Relaxed structures from a DFT study of Sc on Si's site at the extrinsic stacking fault on (111) in SiC (F-43m)

They can include metastable forms and reference structures, such as a clean host or a free molecule. Learned potentials proposed many of the starting structures, and made any amorphous part.

A guest at one site (C120ScSi119, charge -1), relaxed in r2SCAN:
240
Lattice="9.2414 -5.3355 0 0 10.671 0 0 0 25.1666" pbc="T T T"
C 3.081 -0.199 1.803
C 1.368 2.768 1.803
C 4.794 2.768 1.803
C 7.669 -2.659 1.878
C 0.007 0.004 1.877
C 6.154 0.004 1.877
C 9.218 0.024 1.878
C 7.734 2.676 1.878
C 3.081 5.328 1.877
C 6.185 5.36 1.878
C 1.532 7.971 1.878
C 4.63 7.971 1.878
Si 6.161 -3.557 2.504
Si 9.218 -3.537 2.491
Si 4.616 -0.92 2.491
Si 7.692 -0.884 2.501
Sc 3.081 1.779 2.513
Si 6.185 1.798 2.491
Si 1.511 4.457 2.491
Si 4.65 4.457 2.491
Si 7.711 4.452 2.501
Si 0 7.114 2.504
Si 3.081 7.103 2.501
Si 1.546 9.751 2.491
C 6.161 -3.557 4.399
C 1.541 -0.888 4.396
C 4.621 -0.888 4.396
C 7.7 -0.889 4.396
C 0.001 1.779 4.396
C 6.16 1.779 4.396
C 1.541 4.446 4.396
C 4.62 4.446 4.396
C 7.702 4.447 4.396
C 0 7.114 4.399
C 3.081 7.113 4.396
C 3.081 1.779 4.622
Si 7.704 -4.445 5.02
Si 3.081 -1.776 5.018
Si 6.159 -1.777 5.02
Si 7.699 0.89 5.02
Si 0.003 3.556 5.018
Si 6.159 3.556 5.018
Si 1.541 6.223 5.02
Si 4.62 6.223 5.02
Si 0.002 8.894 5.02
Si 1.542 0.89 5.058
Si 4.62 0.89 5.058
Si 3.081 3.556 5.058
C 3.081 -1.777 6.915
C 6.164 -1.779 6.917
C 7.704 0.887 6.917
C 0.002 3.556 6.915
C 6.16 3.556 6.915
C 9.238 3.557 6.917
C 1.541 6.228 6.917
C 4.62 6.228 6.917
C 7.699 6.222 6.917
C 1.52 0.878 6.951
C 4.641 0.878 6.951
C 3.081 3.58 6.951
Si 4.622 -2.665 7.536
Si 7.703 -2.67 7.536
Si 3.081 0.001 7.546
Si 1.541 2.668 7.546
Si 4.62 2.668 7.546
Si 7.7 2.666 7.536
Si 0.003 5.335 7.536
Si 6.159 5.335 7.536
Si 1.54 8.006 7.536
Si 6.17 -0.005 7.553
Si 3.081 5.346 7.553
Si 9.233 5.331 7.553
C 4.621 -2.666 9.43
C 7.703 -2.669 9.43
C 3.081 -0.001 9.438
C 6.169 -0.004 9.442
C 1.539 2.669 9.438
C 4.622 2.669 9.438
C 7.7 2.667 9.43
C 0.002 5.335 9.43
C 3.081 5.344 9.442
C 6.16 5.335 9.43
C 9.234 5.331 9.442
C 1.54 8.005 9.43
Si 6.161 -3.557 10.057
Si 1.538 -0.889 10.061
Si 4.623 -0.889 10.061
Si 7.706 -0.892 10.063
Si -0.001 1.777 10.061
Si 3.081 1.779 10.061
Si 6.162 1.777 10.061
Si 1.542 4.448 10.061
Si 4.62 4.448 10.061
Si 7.697 4.444 10.063
Si 0 7.114 10.057
Si 3.081 7.119 10.063
C 6.161 -3.557 11.954
C 1.54 -0.889 11.956
C 4.622 -0.889 11.956
C 7.704 -0.891 11.957
C 0 1.778 11.956
C 3.081 1.779 11.956
C 6.162 1.778 11.956
C 1.541 4.447 11.956
C 4.621 4.447 11.956
C 7.699 4.445 11.957
C 0 7.114 11.954
C 3.081 7.117 11.957
Si 4.621 -2.667 12.578
Si 7.702 -2.668 12.578
Si 3.081 0 12.577
Si 6.162 -0.001 12.577
Si 1.54 2.668 12.577
Si 4.621 2.668 12.577
Si 7.701 2.667 12.578
Si 0.001 5.336 12.578
Si 3.081 5.337 12.577
Si 6.16 5.336 12.578
Si 9.24 5.335 12.577
Si 1.54 8.004 12.578
C 4.621 -2.668 14.464
C 7.701 -2.668 14.464
C 0 0 14.463
C 3.081 0 14.463
C 6.162 0 14.463
C 1.54 2.668 14.463
C 4.621 2.668 14.463
C 7.702 2.668 14.464
C 0 5.336 14.464
C 3.081 5.336 14.463
C 6.161 5.336 14.464
C 1.54 8.003 14.464
Si 7.701 -4.446 15.095
Si 3.081 -1.778 15.095
Si 6.161 -1.779 15.095
Si 1.541 0.889 15.094
Si 4.621 0.889 15.094
Si 7.702 0.889 15.095
Si 0 3.557 15.095
Si 3.081 3.557 15.094
Si 6.161 3.557 15.095
Si 1.54 6.225 15.095
Si 4.621 6.225 15.095
Si 0 8.893 15.095
C 7.701 -4.446 16.985
C 3.081 -1.778 16.986
C 6.161 -1.778 16.985
C 1.541 0.89 16.984
C 4.62 0.89 16.984
C 7.701 0.889 16.985
C 0 3.557 16.986
C 3.081 3.557 16.984
C 6.161 3.557 16.986
C 1.54 6.225 16.985
C 4.621 6.225 16.985
C 0 8.893 16.985
Si 4.621 -2.668 17.613
Si 7.701 -2.668 17.613
Si 0.001 0.001 17.611
Si 3.081 0 17.612
Si 6.16 0.001 17.611
Si 1.541 2.668 17.612
Si 4.621 2.668 17.612
Si 7.702 2.668 17.613
Si 0 5.336 17.613
Si 3.081 5.335 17.611
Si 6.161 5.336 17.613
Si 1.54 8.003 17.613
C 4.621 -2.668 19.495
C 7.701 -2.667 19.495
C 0.002 0.001 19.491
C 3.081 0.001 19.494
C 6.159 0.001 19.491
C 1.541 2.668 19.494
C 4.621 2.668 19.494
C 7.702 2.668 19.495
C 0 5.336 19.495
C 3.081 5.333 19.491
C 6.162 5.336 19.495
C 1.541 8.003 19.495
Si 6.161 -3.557 20.128
Si 1.541 -0.889 20.126
Si 4.621 -0.889 20.126
Si 7.697 -0.887 20.123
Si 0.001 1.779 20.126
Si 3.081 1.779 20.128
Si 6.161 1.779 20.126
Si 1.541 4.446 20.126
Si 4.621 4.446 20.126
Si 7.705 4.449 20.123
Si 0 7.114 20.128
Si 3.081 7.11 20.123
C 6.161 -3.557 22.011
C 1.542 -0.889 22.005
C 4.619 -0.889 22.005
C 7.693 -0.884 22
C 0.001 1.78 22.005
C 3.081 1.779 22.009
C 6.161 1.78 22.005
C 1.539 4.445 22.005
C 4.622 4.445 22.005
C 7.71 4.451 22
C 0 7.114 22.011
C 3.081 7.105 22
Si 7.705 -4.444 22.642
Si 6.158 -1.777 22.642
Si 9.231 -1.772 22.628
Si 1.541 0.89 22.644
Si 4.62 0.89 22.644
Si 7.698 0.892 22.641
Si 3.081 3.556 22.644
Si 6.171 3.563 22.628
Si 1.54 6.221 22.641
Si 4.621 6.221 22.642
Si 0.004 8.894 22.642
Si 3.081 8.881 22.628
C 7.706 -4.441 24.524
C 6.154 -1.777 24.524
C 9.22 -1.766 24.492
C 1.542 0.89 24.524
C 4.619 0.89 24.524
C 7.696 0.894 24.524
C 3.081 3.555 24.524
C 6.183 3.57 24.492
C 1.539 6.218 24.524
C 4.623 6.218 24.524
C 0.007 8.895 24.524
C 3.081 8.868 24.492
Si 3.081 -0.033 25.146
Si 1.512 2.684 25.146
Si 4.649 2.684 25.146
Si 7.696 -2.661 25.156
Si 0.007 0.004 25.159
Si 6.155 0.004 25.159
Si 9.233 0.002 25.156
Si 7.707 2.675 25.156
Si 3.081 5.328 25.159
Si 6.17 5.337 25.156
Si 1.544 7.995 25.156
Si 4.618 7.995 25.156

A guest at one site (C120ScSi119, charge -1), relaxed in r2SCAN:
240
Lattice="9.2414 -5.3355 0 0 10.671 0 0 0 25.1666" pbc="T T T"
Sc 0 0 -0.002
C 4.62 -2.667 1.881
C 7.702 -2.668 1.881
C 3.08 0 1.881
C 6.161 0 1.884
C 1.54 2.667 1.881
C 4.622 2.668 1.881
C 7.702 2.669 1.881
C 0 5.335 1.881
C 3.081 5.336 1.884
C 6.162 5.336 1.881
C 1.54 8.004 1.881
C 0 0 2.107
Si 6.163 -3.558 2.502
Si 1.539 -0.888 2.543
Si 4.619 -0.888 2.505
Si 7.702 -0.891 2.505
Si 0 1.777 2.543
Si 3.078 1.777 2.502
Si 6.163 1.78 2.505
Si 1.54 4.444 2.505
Si 4.623 4.447 2.505
Si 7.703 4.447 2.543
Si 0 7.117 2.502
Si 3.079 7.116 2.505
C 6.162 -3.558 4.4
C 1.561 -0.901 4.436
C 4.623 -0.892 4.401
C 7.702 -0.886 4.401
C 0 1.802 4.436
C 3.079 1.778 4.4
C 6.158 1.778 4.401
C 1.539 4.45 4.401
C 4.619 4.444 4.401
C 7.681 4.435 4.436
C 0 7.116 4.4
C 3.084 7.114 4.401
Si 7.702 -4.446 5.031
Si 3.09 -1.783 5.038
Si 6.164 -1.779 5.021
Si 1.54 0.889 5.031
Si 4.619 0.887 5.021
Si 7.7 0.892 5.021
Si 0 3.568 5.038
Si 3.078 3.557 5.021
Si 6.152 3.552 5.038
Si 1.541 6.228 5.021
Si 4.623 6.223 5.021
Si 0 8.893 5.031
C 7.7 -4.445 6.924
C 3.088 -1.783 6.928
C 6.163 -1.779 6.916
C 1.541 0.89 6.924
C 4.619 0.888 6.916
C 7.701 0.891 6.916
C 0 3.566 6.928
C 3.079 3.557 6.916
C 6.154 3.553 6.928
C 1.541 6.227 6.916
C 4.622 6.224 6.916
C 0 8.891 6.924
Si 4.625 -2.67 7.543
Si 7.702 -2.666 7.542
Si 0 0 7.542
Si 3.081 -0.002 7.542
Si 6.161 0 7.537
Si 1.539 2.67 7.542
Si 4.616 2.665 7.543
Si 7.699 2.668 7.542
Si 0 5.341 7.543
Si 3.081 5.336 7.537
Si 6.16 5.334 7.542
Si 1.542 8.004 7.542
C 4.623 -2.669 9.432
C 7.701 -2.667 9.431
C 0 0 9.431
C 3.081 0 9.431
C 6.161 0 9.428
C 1.54 2.669 9.431
C 4.618 2.666 9.432
C 7.701 2.668 9.431
C 0 5.339 9.432
C 3.08 5.336 9.428
C 6.16 5.335 9.431
C 1.541 8.003 9.431
Si 6.162 -3.557 10.061
Si 1.541 -0.889 10.059
Si 4.622 -0.89 10.059
Si 7.701 -0.888 10.059
Si 0 1.779 10.059
Si 3.079 1.778 10.061
Si 6.16 1.778 10.059
Si 1.54 4.447 10.059
Si 4.62 4.446 10.059
Si 7.701 4.446 10.059
Si 0 7.115 10.061
Si 3.081 7.114 10.059
C 6.161 -3.557 11.952
C 1.54 -0.889 11.952
C 4.621 -0.889 11.951
C 7.701 -0.889 11.951
C 0 1.779 11.952
C 3.08 1.778 11.952
C 6.161 1.778 11.951
C 1.54 4.447 11.951
C 4.62 4.446 11.951
C 7.701 4.446 11.952
C 0 7.115 11.952
C 3.081 7.114 11.951
Si 4.621 -2.668 12.576
Si 7.701 -2.667 12.576
Si 0 0 12.576
Si 3.081 0 12.576
Si 6.161 0 12.576
Si 1.54 2.668 12.576
Si 4.62 2.668 12.576
Si 7.701 2.668 12.576
Si 0 5.336 12.576
Si 3.08 5.336 12.576
Si 6.161 5.336 12.576
Si 1.54 8.003 12.576
C 4.621 -2.667 14.46
C 7.701 -2.668 14.459
C 0 0 14.459
C 3.081 0.001 14.459
C 6.161 0 14.459
C 1.541 2.668 14.459
C 4.621 2.668 14.46
C 7.701 2.668 14.459
C 0 5.336 14.459
C 3.08 5.336 14.459
C 6.161 5.336 14.459
C 1.54 8.003 14.459
Si 7.701 -4.446 15.094
Si 3.08 -1.778 15.092
Si 6.161 -1.778 15.094
Si 1.54 0.889 15.094
Si 4.621 0.889 15.094
Si 7.701 0.889 15.094
Si 0 3.556 15.092
Si 3.081 3.557 15.094
Si 6.162 3.558 15.092
Si 1.54 6.225 15.094
Si 4.62 6.225 15.094
Si 0 8.893 15.094
C 7.701 -4.446 16.981
C 3.078 -1.777 16.978
C 6.16 -1.778 16.982
C 1.54 0.889 16.981
C 4.621 0.89 16.982
C 7.701 0.889 16.982
C 0 3.555 16.978
C 3.081 3.558 16.982
C 6.163 3.558 16.978
C 1.54 6.224 16.982
C 4.62 6.225 16.982
C 0 8.893 16.981
Si 4.617 -2.665 17.608
Si 7.701 -2.668 17.611
Si 0 0 17.613
Si 3.08 0 17.611
Si 6.161 0 17.613
Si 1.54 2.668 17.611
Si 4.625 2.67 17.608
Si 7.701 2.668 17.611
Si 0 5.331 17.608
Si 3.081 5.336 17.613
Si 6.161 5.336 17.611
Si 1.54 8.004 17.61
C 4.613 -2.663 19.484
C 7.7 -2.669 19.49
C 0 0 19.493
C 3.08 0.002 19.49
C 6.161 0 19.495
C 1.541 2.667 19.49
C 4.629 2.673 19.484
C 7.703 2.668 19.49
C 0 5.326 19.484
C 3.081 5.336 19.495
C 6.162 5.337 19.49
C 1.539 8.003 19.49
Si 6.151 -3.551 20.113
Si 1.54 -0.889 20.129
Si 4.617 -0.887 20.126
Si 7.701 -0.893 20.126
Si 0 1.778 20.129
Si 3.091 1.785 20.113
Si 6.165 1.781 20.126
Si 1.541 4.443 20.126
Si 4.624 4.449 20.126
Si 7.702 4.447 20.129
Si 0 7.103 20.113
Si 3.077 7.116 20.126
C 6.14 -3.544 21.977
C 1.539 -0.888 22.008
C 4.616 -0.884 22.009
C 7.699 -0.896 22.009
C 0 1.777 22.008
C 3.102 1.791 21.977
C 6.168 1.781 22.009
C 1.542 4.44 22.009
C 7.703 4.447 22.008
C 4.626 4.452 22.009
C 0 7.09 21.977
C 3.074 7.116 22.009
Si 7.673 -4.43 22.631
Si 3.074 -1.774 22.644
Si 6.152 -1.777 22.64
Si 1.569 0.906 22.631
Si 4.627 0.896 22.64
Si 7.704 0.881 22.64
Si 0 3.55 22.644
Si 3.089 3.559 22.64
Si 6.168 3.561 22.644
Si 1.537 6.217 22.64
Si 4.615 6.232 22.64
Si 0 8.86 22.631
C 7.529 -4.346 24.454
C 3.074 -1.774 24.528
C 6.137 -1.754 24.529
C 4.653 0.898 24.529
C 7.692 0.857 24.529
C 1.713 0.989 24.454
C 0 3.549 24.528
C 3.104 3.581 24.529
C 6.168 3.561 24.528
C 1.549 6.192 24.529
C 4.588 6.234 24.529
C 0 8.693 24.454
Si 7.672 -2.657 25.143
Si 3.105 0.02 25.143
Si 7.706 2.637 25.143
Si 1.57 2.679 25.143
Si 6.137 5.356 25.143
Si 1.535 7.973 25.143
Si 4.611 -2.662 25.153
Si 6.161 0 25.155
Si 4.63 2.673 25.153
Si 0 5.325 25.153
Si 3.081 5.336 25.155
